Relaxed surfaces of TlTeInO6 (P-421m)

Miller indices refer to the conventional cell with roughly a = 4.8 Å, c = 29.4 Å. A slab's termination, or an adsorbate's site, needn't be the most stable one. Unless it was free, the lattice is the bulk crystal's, which may come from another functional.

A (100) slab (18 In, 108 O, 18 Te and 18 Tl atoms), relaxed in r2SCAN+rVV10:
162
Lattice="4.8406 0 0 0 29.4111 0 0 0 28.6341" pbc="T T F"
O 2.925 2.539 6.897
O 2.906 21.882 7.045
O 2.87 12.339 7.13
O 3.388 25.598 7.169
O 3.389 28.344 7.222
O 3.33 6.17 7.282
O 3.237 8.93 7.31
O 3.211 15.765 7.376
O 3.192 18.545 7.398
Tl 2.489 0.84 8.017
Tl 2.487 4.223 8.028
Tl 2.527 23.652 7.961
In 2.448 10.731 8.245
In 2.448 13.932 8.264
In 2.411 20.348 8.312
Te 2.679 26.946 8.252
Te 2.605 7.528 8.359
Te 2.558 17.138 8.452
O 1.436 28.327 8.845
O 1.412 6.094 8.928
O 1.491 25.484 8.852
O 1.161 2.51 9.046
O 1.423 8.932 9.067
O 1.412 15.701 9.138
O 1.387 18.533 9.146
O 1.189 21.895 9.195
O 1.231 12.32 9.285
O 3.801 26.924 9.736
O 3.857 0.995 9.814
O 3.848 3.996 9.83
O 3.784 7.514 9.799
O 3.853 23.414 9.841
O 3.873 10.815 9.857
O 3.867 13.804 9.878
O 3.789 17.125 9.855
O 3.852 20.421 9.873
Te 0.008 2.494 10.56
Te 4.816 21.927 10.649
Tl 0.153 25.216 10.637
Tl 0.129 5.778 10.711
In 0.065 9.099 10.738
Te 4.803 12.304 10.701
Tl 0.161 28.614 10.665
In 0.048 15.503 10.785
In 0.045 18.736 10.805
O 1.057 1.067 11.403
O 1.047 3.916 11.424
O 0.952 23.368 11.529
O 0.918 10.855 11.594
O 0.909 13.747 11.618
O 0.959 20.496 11.56
O 1.294 26.912 11.56
O 1.177 7.512 11.664
O 1.102 17.117 11.748
O 3.668 2.489 12.103
O 3.478 12.298 12.111
O 3.547 21.897 12.113
O 3.403 6.018 12.245
O 3.399 8.951 12.258
O 3.352 15.661 12.266
O 3.352 18.588 12.276
O 3.494 25.47 12.27
O 3.485 28.391 12.266
Tl 2.503 0.846 13.072
Tl 2.493 4.13 13.083
Te 2.47 7.482 13.11
In 2.428 10.698 13.102
In 2.426 13.892 13.114
In 2.425 20.359 13.126
Tl 2.498 23.609 13.071
Te 2.512 26.927 13.079
Te 2.441 17.122 13.15
O 1.507 6.003 13.909
O 1.503 25.471 13.875
O 1.49 28.383 13.855
O 1.505 8.93 13.966
O 1.517 15.656 14.011
O 1.509 18.584 14.006
O 1.308 2.479 14.062
O 1.376 12.291 14.115
O 1.351 21.93 14.112
O 3.771 7.481 14.522
O 3.797 17.12 14.519
O 3.929 10.827 14.628
O 3.937 13.755 14.623
O 3.728 26.932 14.572
O 3.925 20.481 14.668
O 3.928 23.409 14.725
O 3.91 1.028 14.779
O 3.923 3.94 14.759
In 0.005 9.052 15.508
Te 0.02 12.289 15.484
In 0.006 15.519 15.52
In 0.008 18.713 15.533
Te 0.05 21.929 15.524
Te 0.092 2.484 15.555
Tl 0.078 5.802 15.563
Tl 0.073 25.281 15.551
Tl 0.083 28.565 15.562
O 1.065 1.02 16.368
O 1.073 3.941 16.365
O 0.931 10.823 16.358
O 0.932 13.75 16.368
O 0.979 20.46 16.377
O 0.983 23.393 16.39
O 1.126 7.514 16.521
O 1.058 17.113 16.523
O 1.248 26.922 16.531
O 3.523 12.294 16.886
O 3.329 15.665 17.016
O 3.339 18.556 17.04
O 3.597 21.899 16.97
O 3.715 2.499 17.074
O 3.373 6.043 17.105
O 3.38 8.915 17.074
O 3.467 25.495 17.21
O 3.478 28.344 17.231
In 2.465 10.675 17.829
In 2.468 13.908 17.849
Te 2.383 17.107 17.933
In 2.485 20.312 17.896
Tl 2.549 23.633 17.923
Tl 2.582 0.797 17.969
Tl 2.573 4.195 17.997
Te 2.395 7.485 17.985
Te 2.428 26.917 18.074
O 1.433 5.997 18.793
O 1.432 8.99 18.761
O 1.369 12.286 18.779
O 1.446 15.607 18.756
O 1.452 18.596 18.777
O 1.364 21.897 18.836
O 1.428 25.415 18.804
O 1.436 28.416 18.82
O 1.381 2.487 18.898
O 3.651 17.091 19.349
O 3.609 7.516 19.439
O 3.807 10.878 19.488
O 3.833 13.71 19.496
O 3.843 20.479 19.567
O 3.581 26.901 19.588
O 3.832 23.317 19.706
O 3.857 1.084 19.789
O 3.911 3.927 19.782
Te 0.138 12.273 20.182
In 4.831 9.063 20.322
Te 0.185 21.883 20.275
Te 0.259 2.465 20.382
In 0.027 15.479 20.37
In 0.028 18.68 20.389
Tl 0.066 25.188 20.606
Tl 0.069 28.571 20.617
Tl 0.106 5.759 20.673
O 0.772 10.866 21.236
O 0.791 13.646 21.258
O 0.817 20.481 21.324
O 0.969 1.067 21.412
O 0.91 23.241 21.352
O 0.967 3.814 21.465
O 0.45 17.072 21.504
O 0.486 7.529 21.589
O 0.505 26.872 21.737

A (110) slab (18 In, 108 O, 18 Te and 18 Tl atoms), relaxed in r2SCAN+rVV10:
162
Lattice="6.8457 0 0 0 29.4111 0 0 0 25.1352" pbc="T T F"
O 5.134 26.895 7.241
O 5.134 7.444 7.29
O 5.134 17.097 7.311
O 1.711 1.022 7.794
O 1.711 3.995 7.798
O 1.711 23.369 7.811
O 1.711 10.815 7.896
O 1.711 13.802 7.902
O 1.711 20.391 7.887
O 3.719 2.509 8.884
O 6.549 2.509 8.884
O 3.729 21.87 8.943
O 6.54 21.87 8.943
Te 1.711 2.503 8.956
Te 1.711 12.304 9.025
O 3.74 12.309 8.995
O 6.529 12.309 8.995
Te 1.711 21.91 8.992
Te 5.134 26.909 9.036
Tl 5.134 0.833 9.101
Tl 5.134 4.18 9.104
Te 5.134 7.513 9.083
Te 5.134 17.106 9.108
Tl 5.134 23.572 9.089
O 3.842 28.436 9.147
O 6.427 28.436 9.147
Tl 1.711 5.709 9.215
O 3.842 5.985 9.246
O 6.427 5.985 9.246
O 3.821 9.015 9.161
O 6.447 9.015 9.161
In 5.134 10.708 9.216
In 5.134 13.909 9.219
O 3.822 15.603 9.225
O 6.447 15.603 9.225
O 3.822 18.602 9.222
O 6.446 18.602 9.222
In 5.134 20.303 9.229
Tl 1.711 25.13 9.205
O 3.841 25.374 9.156
O 6.427 25.374 9.156
Tl 1.711 28.7 9.211
In 1.711 9.222 9.315
In 1.711 15.382 9.324
In 1.711 18.837 9.329
O 1.711 1.151 10.382
O 1.711 3.856 10.387
O 1.711 23.274 10.395
O 1.711 10.965 10.468
O 1.711 13.646 10.474
O 1.711 20.579 10.464
O 1.711 7.534 10.609
O 1.711 17.107 10.596
O 1.711 26.912 10.618
O 5.134 7.546 11.042
O 5.134 26.911 10.982
O 5.134 17.108 11.084
O 5.134 1.04 11.296
O 5.134 3.964 11.298
O 5.134 10.842 11.31
O 5.134 13.77 11.313
O 5.134 20.445 11.313
O 5.134 23.371 11.296
Tl 1.711 0.881 12.568
O 0.197 2.506 12.568
O 3.226 2.506 12.568
Te 5.134 2.499 12.568
Tl 1.711 4.134 12.568
Tl 5.134 5.831 12.568
O 0.463 6.049 12.568
O 2.96 6.049 12.568
Te 1.711 7.518 12.568
O 0.441 8.981 12.568
O 2.982 8.981 12.568
In 5.134 9.059 12.568
In 1.711 10.757 12.568
O 0.206 12.308 12.568
O 3.217 12.308 12.568
Te 5.134 12.303 12.568
In 1.711 13.859 12.568
In 5.134 15.541 12.568
O 0.448 15.652 12.568
O 2.975 15.652 12.568
Te 1.711 17.112 12.568
O 0.449 18.568 12.568
O 2.974 18.568 12.568
In 5.134 18.686 12.568
In 1.711 20.374 12.568
O 0.2 21.888 12.568
O 3.223 21.888 12.568
Te 5.134 21.93 12.568
Tl 1.711 23.548 12.568
Tl 5.134 25.269 12.568
O 0.456 25.437 12.568
O 2.967 25.437 12.568
Te 1.711 26.916 12.568
O 0.456 28.391 12.568
O 2.966 28.391 12.568
Tl 5.134 28.565 12.568
O 5.134 1.04 13.839
O 5.134 3.964 13.837
O 5.134 10.842 13.825
O 5.134 13.77 13.822
O 5.134 20.445 13.822
O 5.134 23.371 13.84
O 5.134 7.546 14.093
O 5.134 17.108 14.051
O 5.134 26.911 14.153
O 1.711 7.534 14.526
O 1.711 17.107 14.539
O 1.711 26.912 14.517
O 1.711 3.856 14.748
O 1.711 10.965 14.667
O 1.711 13.646 14.661
O 1.711 20.579 14.672
O 1.711 23.274 14.74
O 1.711 1.151 14.753
In 1.711 9.222 15.82
In 1.711 15.382 15.812
In 1.711 18.837 15.806
Tl 1.711 5.709 15.92
O 3.842 5.985 15.889
O 6.427 5.985 15.889
In 5.134 10.708 15.919
In 5.134 13.909 15.916
O 3.822 15.603 15.91
O 6.447 15.603 15.91
O 3.822 18.602 15.914
O 6.446 18.602 15.914
In 5.134 20.303 15.906
Tl 1.711 25.13 15.93
Tl 1.711 28.7 15.924
Tl 5.134 0.833 16.035
Tl 5.134 4.18 16.032
O 3.821 9.015 15.974
O 6.447 9.015 15.974
Te 5.134 17.106 16.027
Tl 5.134 23.572 16.046
O 3.841 25.374 15.98
O 6.427 25.374 15.98
O 3.842 28.436 15.988
O 6.427 28.436 15.988
Te 5.134 7.513 16.052
Te 1.711 12.304 16.11
O 3.74 12.309 16.141
O 6.529 12.309 16.141
Te 1.711 21.91 16.143
Te 5.134 26.909 16.099
Te 1.711 2.503 16.179
O 3.729 21.87 16.192
O 6.54 21.87 16.192
O 3.719 2.509 16.251
O 6.549 2.509 16.251
O 1.711 10.815 17.239
O 1.711 13.802 17.233
O 1.711 20.391 17.248
O 1.711 1.022 17.342
O 1.711 3.995 17.337
O 1.711 23.369 17.324
O 5.134 7.444 17.846
O 5.134 17.097 17.824
O 5.134 26.895 17.894

A (101) slab (18 In, 108 O, 18 Te and 18 Tl atoms), relaxed in r2SCAN+rVV10 with the first 92 atoms held:
162
Lattice="4.8406 0 0 0 29.8068 0 0 0 30.898" pbc="T T F"
Te 0 10.974 11.479
Te 2.42 25.755 11.459
O 1.056 6.11 11.749
O 1.364 20.603 11.681
O 3.936 19.112 11.901
O 3.308 4.56 11.976
In 0 14.132 11.999
Tl 2.42 29.07 12.004
O 0.902 9.395 12.133
O 1.53 24.152 12.097
O 3.325 7.451 12.435
O 3.953 21.997 12.393
Tl 2.42 2.558 12.547
In 0 17.24 12.51
O 0.902 12.259 12.605
O 1.53 27.068 12.577
O 3.465 10.752 12.836
O 3.774 25.533 12.794
Te 0 20.395 13.029
Te 2.42 5.874 13.092
O 1.354 0.737 13.327
O 1.045 15.517 13.286
O 3.322 14.01 13.517
O 3.951 29.008 13.545
In 2.42 9.03 13.612
Tl 0 23.711 13.575
O 1.533 4.272 13.728
O 0.905 18.818 13.687
O 3.95 2.118 14.025
O 3.322 16.874 13.989
In 2.42 12.137 14.123
O 0.888 21.709 14.145
Tl 0 27.006 14.117
O 1.516 7.157 14.22
O 3.784 5.667 14.441
O 3.477 20.16 14.373
Te 2.42 15.296 14.643
Te 0 0.515 14.663
O 1.375 10.413 14.899
O 1.066 25.186 14.898
O 3.939 8.902 15.129
O 3.311 23.655 15.117
Tl 0 3.826 15.208
In 2.42 18.458 15.163
O 1.518 13.717 15.297
O 0.89 28.719 15.301
O 3.939 11.766 15.601
O 3.31 26.571 15.597
In 0 7.025 15.735
Tl 2.42 21.657 15.69
O 0.89 1.828 15.781
O 1.518 16.581 15.769
O 3.487 0.297 16
O 3.795 15.07 16
Te 2.42 24.968 16.235
Te 0 10.187 16.255
O 1.056 5.323 16.525
O 1.364 19.817 16.458
O 3.936 18.326 16.678
O 3.308 3.774 16.753
In 0 13.346 16.775
Tl 2.42 28.284 16.781
O 0.902 8.609 16.909
O 1.53 23.366 16.873
O 3.325 6.665 17.211
O 3.953 21.211 17.17
Tl 2.42 1.772 17.323
In 0 16.454 17.286
O 0.902 11.473 17.381
O 1.53 26.281 17.353
O 3.465 9.966 17.612
O 3.774 24.746 17.571
Te 0 19.609 17.806
Te 2.42 5.088 17.869
O 1.045 14.731 18.062
O 1.354 29.757 18.104
O 3.322 13.224 18.293
O 3.951 28.222 18.321
In 2.42 8.243 18.388
Tl 0 22.925 18.351
O 1.533 3.486 18.505
O 0.905 18.032 18.463
O 3.95 1.331 18.801
O 3.322 16.088 18.765
In 2.42 11.351 18.9
O 0.888 20.923 18.922
Tl 0 26.219 18.894
O 1.516 6.371 18.997
O 3.477 19.373 19.149
O 3.784 4.88 19.217
Te 2.42 14.51 19.419
Te 0 29.535 19.439
O 3.138 5.227 7.289
O 3.156 8.073 7.516
O 2.859 11.549 7.908
Tl 2.156 3.425 7.996
O 1.191 1.62 8.152
Te 2.501 6.625 8.457
O 3.182 14.893 8.675
O 1.165 5.314 8.836
In 2.448 9.81 8.795
O 4.091 29.648 8.772
O 3.944 2.926 9.203
O 3.185 17.642 9.167
In 2.454 12.946 9.296
O 1.405 7.98 9.353
O 2.836 21.004 9.387
Tl 0.215 27.858 9.573
Te 0.056 1.297 9.744
O 3.682 6.4 9.861
Te 2.521 16.087 9.947
O 1.132 26.066 9.986
O 1.272 11.208 10.087
O 3.312 24.573 10.281
O 3.9 9.657 10.37
O 1.39 14.554 10.416
In 2.431 19.289 10.395
O 1.239 29.71 10.356
Tl 0.041 4.531 10.554
O 1.182 2.669 10.699
Tl 2.537 22.565 10.686
O 3.893 12.567 10.849
O 3.325 27.409 10.844
O 1.372 17.334 10.881
In 0.019 7.826 10.998
O 3.751 1.131 11.264
O 3.741 15.834 11.338
O 1.321 9.649 19.56
O 1.331 24.352 19.634
In 2.439 17.657 19.9
O 3.792 8.149 20.017
O 1.473 12.916 20.049
O 0.905 27.881 20.054
Tl 0.116 2.918 20.212
O 3.602 22.814 20.199
Tl 2.461 20.952 20.344
In 0.011 6.194 20.503
O 3.811 10.929 20.482
O 1.479 15.826 20.528
O 3.66 25.58 20.543
O 0.892 0.91 20.617
O 3.693 14.275 20.811
O 3.553 29.224 20.912
Te 0.101 9.396 20.951
O 1.262 19.083 21.037
Te 2.476 24.186 21.154
Tl 2.636 27.431 21.325
O 0.416 4.479 21.511
O 3.825 17.503 21.545
In 0.034 12.537 21.602
O 0.765 7.841 21.731
O 1.524 22.557 21.695
In 0.028 15.673 22.103
O 3.585 20.169 22.062
O 1.67 25.642 22.126
O 0.761 10.59 22.223
Te 0.081 18.858 22.441
O 3.611 23.863 22.746
Tl 4.577 22.058 22.902
O 0.439 13.934 22.99
O 0.736 17.41 23.382
O 0.717 20.256 23.609

A (103) slab (18 In, 108 O, 18 Te and 18 Tl atoms), relaxed in r2SCAN+rVV10:
162
Lattice="4.8406 0 0 0 32.8009 0 0 0 26.158" pbc="T T F"
O 1.241 24.883 7.121
O 1.234 30.455 7.142
O 1.151 19.346 7.186
O 1.236 3.211 7.326
O 4.093 17.479 7.303
O 3.172 22.996 7.265
O 4.133 28.568 7.252
O 3.21 1.33 7.373
O 4.06 6.729 7.402
O 1.162 8.599 7.376
O 3.203 12.105 7.407
O 1.263 13.971 7.358
Tl 0.334 26.703 7.435
Tl 2.099 21.147 7.451
Tl 2.163 32.261 7.479
In 0.189 4.887 7.732
In 2.221 10.273 7.737
In 0.216 15.651 7.716
O 3.398 25.809 8.434
O 3.82 20.251 8.529
O 3.922 31.353 8.481
Te 0.024 18.62 8.626
Te 2.356 24.178 8.575
Te 0.116 29.72 8.583
Te 2.343 2.447 8.706
O 3.368 4.107 8.666
Te 0.034 7.828 8.735
O 3.854 9.488 8.714
Te 2.386 13.217 8.728
O 3.411 14.88 8.689
O 1.183 22.649 8.818
O 1.285 28.185 8.793
O 1.231 0.883 8.906
O 1.196 17.071 8.904
O 1.155 6.253 8.983
O 1.263 11.644 8.991
O 1.031 19.688 9.936
O 1.339 25.264 9.868
O 1.134 30.776 9.898
O 3.681 17.96 10.02
O 3.52 23.578 10
O 3.788 29.097 9.996
O 3.574 1.841 10.082
O 1.353 3.458 10.075
O 3.622 7.187 10.095
O 1.01 8.826 10.124
O 3.633 12.587 10.096
O 1.401 14.235 10.098
Tl 4.649 21.634 10.122
Tl 2.648 27.157 10.107
In 2.505 16.128 10.244
Tl 4.695 32.664 10.182
In 2.493 5.32 10.278
In 4.76 10.717 10.285
In 0.01 2.754 11.614
O 3.939 4.72 11.645
In 2.405 8.167 11.623
In 0.013 13.566 11.615
Tl 2.34 19.018 11.576
Tl 0.142 24.525 11.578
Tl 2.336 30.047 11.596
O 3.311 10.129 11.655
O 3.905 15.504 11.657
O 1.18 22.584 11.748
O 3.884 26.506 11.732
O 1.283 28.107 11.731
O 3.329 32.083 11.704
O 1.091 0.918 11.827
O 1.31 17.051 11.799
O 3.423 20.995 11.755
O 1.356 6.297 11.851
O 1.057 11.7 11.857
O 3.874 18.136 12.938
O 3.412 23.68 12.933
O 3.9 29.204 12.925
O 3.358 1.964 12.962
O 3.902 7.357 12.955
O 3.355 12.761 12.964
Te 2.399 0.279 13.086
Te 4.837 5.659 13.074
Te 2.417 11.069 13.084
Te 4.82 16.449 13.072
Te 2.443 22.008 13.09
Te 0.022 27.521 13.068
O 0.935 3.967 13.194
O 1.481 9.371 13.203
O 0.938 14.763 13.196
O 1.48 20.324 13.233
O 0.991 25.848 13.225
O 1.454 31.392 13.22
O 3.477 5.028 14.301
O 3.776 10.431 14.307
O 3.512 15.809 14.331
O 3.703 21.421 14.427
O 1.463 23.023 14.426
O 3.6 26.944 14.41
O 1.003 28.534 14.403
O 3.731 32.478 14.359
O 1.485 1.224 14.501
In 2.433 3.161 14.543
O 0.891 6.599 14.503
In 4.826 8.561 14.535
O 1.519 12.008 14.513
In 2.43 13.973 14.544
O 0.908 17.445 14.454
Tl 4.756 19.482 14.562
Tl 2.563 25.004 14.58
Tl 4.76 30.511 14.582
In 0.085 0.6 15.914
In 2.34 6.011 15.873
In 0.073 11.408 15.88
O 3.43 7.901 16.034
Tl 2.275 16.865 15.976
Tl 2.228 27.894 16.036
O 3.821 2.493 16.06
O 1.213 4.141 16.062
O 1.202 9.541 16.063
O 3.773 13.269 16.083
O 1.154 14.886 16.076
Tl 0.228 22.371 16.051
O 1.26 31.569 16.138
O 1.368 20.432 16.162
O 1.099 25.95 16.158
O 3.451 29.84 16.222
O 3.554 18.753 16.26
O 3.759 24.264 16.29
O 3.684 5.084 17.167
O 3.575 10.474 17.175
O 3.651 15.844 17.252
O 3.603 26.88 17.34
O 3.617 32.457 17.254
Te 4.806 3.511 17.43
O 1.433 7.24 17.444
Te 2.454 8.9 17.423
O 3.706 21.344 17.365
O 0.99 1.847 17.469
O 0.948 12.621 17.492
Te 4.763 14.281 17.452
Te 2.444 30.908 17.532
Te 2.536 19.809 17.575
Te 4.776 25.351 17.583
O 1.399 29.278 17.629
O 1.501 18.175 17.677
O 0.977 23.72 17.724
In 2.636 1.077 18.442
In 4.641 6.455 18.421
In 2.609 11.84 18.426
Tl 4.583 17.268 18.679
Tl 2.755 22.826 18.723
Tl 4.519 28.381 18.707
O 3.683 2.757 18.8
O 0.783 4.622 18.751
O 3.582 8.128 18.782
O 1.639 9.998 18.756
O 3.656 13.517 18.832
O 0.79 15.398 18.785
O 1.712 20.961 18.906
O 0.752 26.532 18.893
O 1.673 32.05 18.855
O 3.654 19.074 19.016
O 3.661 24.645 19.037
O 3.571 30.183 18.972
